Relaxed crystal structures

Ti3Re4Si (Im-3m), relaxed in r2SCAN:
{"group": "Im-3m", "cell": {"a": 6.134}, "sites": [["Si", "2a", 0, 0, 0], ["Ti", "6b", 0, 0.5, 0.5], ["Re", "8c", 0.25, 0.25, 0.25]]}

Ti4SiSb2 (I4/mcm), relaxed in r2SCAN:
{"group": "I4/mcm", "cell": {"a": 10.311, "c": 4.897}, "sites": [["Ti", "16k", 0.0818, 0.2052, 0], ["Si", "4a", 0, 0, 0.25], ["Sb", "8h", 0.1454, 0.6454, 0]]}

Ti3Fe4Si (Im-3m), relaxed in r2SCAN:
{"group": "Im-3m", "cell": {"a": 5.76}, "sites": [["Si", "2a", 0, 0, 0], ["Ti", "6b", 0, 0.5, 0.5], ["Fe", "8c", 0.25, 0.25, 0.25]]}

Ti6IrSi (Pm-3), relaxed in r2SCAN:
{"group": "Pm-3", "cell": {"a": 5.001}, "sites": [["Si", "1a", 0, 0, 0], ["Ir", "1b", 0.5, 0.5, 0.5], ["Ti", "6f", 0.2536, 0, 0.5]]}

Ti3Os4Si (Im-3m), relaxed in r2SCAN:
{"group": "Im-3m", "cell": {"a": 6.082}, "sites": [["Si", "2a", 0, 0, 0], ["Ti", "6b", 0, 0.5, 0.5], ["Os", "8c", 0.25, 0.25, 0.25]]}

Ti3Os2Ir2Si (Pn-3m), relaxed in r2SCAN:
{"group": "Pn-3m", "origin": 1, "cell": {"a": 6.102}, "sites": [["Si", "2a", 0, 0, 0], ["Ti", "6d", 0, 0.5, 0.5], ["Os", "4b", 0.25, 0.25, 0.25], ["Ir", "4c", 0.75, 0.75, 0.75]]}

Ti3Ni2Si (Fd-3m), relaxed in PBEsol:
{"group": "Fd-3m", "origin": 2, "cell": {"a": 10.886}, "sites": [["Si", "16c", 0, 0, 0], ["Ni", "32e", 0.2102, 0.2102, 0.2102], ["Ti", "48f", 0.429, 0.125, 0.125]]}

TiPtSi (F-43m), relaxed in PBEsol:
{"group": "F-43m", "cell": {"a": 5.841}, "sites": [["Ti", "4a", 0, 0, 0], ["Si", "4b", 0.5, 0.5, 0.5], ["Pt", "4c", 0.25, 0.25, 0.25]]}

Ti2Pt2GeSi (P-4m2), relaxed in r2SCAN:
{"group": "P-4m2", "cell": {"a": 4.175, "c": 5.912}, "sites": [["Si", "1a", 0, 0, 0], ["Ge", "1c", 0.5, 0.5, 0.5], ["Ti", "1b", 0.5, 0.5, 0], ["Ti", "1d", 0, 0, 0.5], ["Pt", "2g", 0, 0.5, 0.2429]]}

Ti8Pt8GaGe4Si3 (I-4m2), relaxed in r2SCAN:
{"group": "I-4m2", "cell": {"a": 8.371, "c": 11.853}, "sites": [["Ga", "2a", 0, 0, 0], ["Si", "2b", 0, 0, 0.5], ["Si", "4f", 0, 0.5, 0.0005], ["Ge", "8h", 0.2495, 0.7495, 0.25], ["Ti", "4e", 0, 0, 0.2499], ["Ti", "8g", 0.25, 0.25, 0], ["Ti", "2c", 0, 0.5, 0.25], ["Ti", "2d", 0, 0.5, 0.75], ["Pt", "8i", 0.255, 0, 0.1236], ["Pt", "8i", 0.2502, 0, 0.6215]]}

Ti8Pt8Si7Sb (F-43m), relaxed in PBEsol:
{"group": "F-43m", "cell": {"a": 11.768}, "sites": [["Sb", "4a", 0, 0, 0], ["Si", "4b", 0.5, 0.5, 0.5], ["Si", "24g", -0.0006, 0.25, 0.25], ["Ti", "24f", 0.2537, 0, 0], ["Ti", "4c", 0.25, 0.25, 0.25], ["Ti", "4d", 0.75, 0.75, 0.75], ["Pt", "16e", 0.129, 0.129, 0.129], ["Pt", "16e", 0.6248, 0.6248, 0.6248]]}

Ti8Pt8Si7As (F-43m), relaxed in PBEsol:
{"group": "F-43m", "cell": {"a": 11.706}, "sites": [["As", "4a", 0, 0, 0], ["Si", "4b", 0.5, 0.5, 0.5], ["Si", "24g", -0.0009, 0.25, 0.25], ["Ti", "24f", 0.2515, 0, 0], ["Ti", "4c", 0.25, 0.25, 0.25], ["Ti", "4d", 0.75, 0.75, 0.75], ["Pt", "16e", 0.1269, 0.1269, 0.1269], ["Pt", "16e", 0.6247, 0.6247, 0.6247]]}

Ti8Pt8Si7Sb (F-43m), relaxed in r2SCAN:
{"group": "F-43m", "cell": {"a": 11.825}, "sites": [["Sb", "4a", 0, 0, 0], ["Si", "4b", 0.5, 0.5, 0.5], ["Si", "24g", -0.0004, 0.25, 0.25], ["Ti", "24f", 0.2539, 0, 0], ["Ti", "4c", 0.25, 0.25, 0.25], ["Ti", "4d", 0.75, 0.75, 0.75], ["Pt", "16e", 0.129, 0.129, 0.129], ["Pt", "16e", 0.6248, 0.6248, 0.6248]]}

Ti8Pt8InSi7 (F-43m), relaxed in PBEsol:
{"group": "F-43m", "cell": {"a": 11.768}, "sites": [["In", "4a", 0, 0, 0], ["Si", "4b", 0.5, 0.5, 0.5], ["Si", "24g", -0.0005, 0.25, 0.25], ["Ti", "24f", 0.2523, 0, 0], ["Ti", "4c", 0.25, 0.25, 0.25], ["Ti", "4d", 0.75, 0.75, 0.75], ["Pt", "16e", 0.1297, 0.1297, 0.1297], ["Pt", "16e", 0.6251, 0.6251, 0.6251]]}

Ti8Pt8Ge4Si3Sb (I-4m2), relaxed in r2SCAN:
{"group": "I-4m2", "cell": {"a": 8.422, "c": 11.898}, "sites": [["Sb", "2a", 0, 0, 0], ["Si", "2b", 0, 0, 0.5], ["Si", "4f", 0, 0.5, 0.0008], ["Ge", "8h", 0.2492, 0.7492, 0.25], ["Ti", "4e", 0, 0, 0.2541], ["Ti", "8g", 0.2539, 0.2539, 0], ["Ti", "2c", 0, 0.5, 0.25], ["Ti", "2d", 0, 0.5, 0.75], ["Pt", "8i", 0.2595, 0, 0.1252], ["Pt", "8i", 0.2494, 0, 0.621]]}
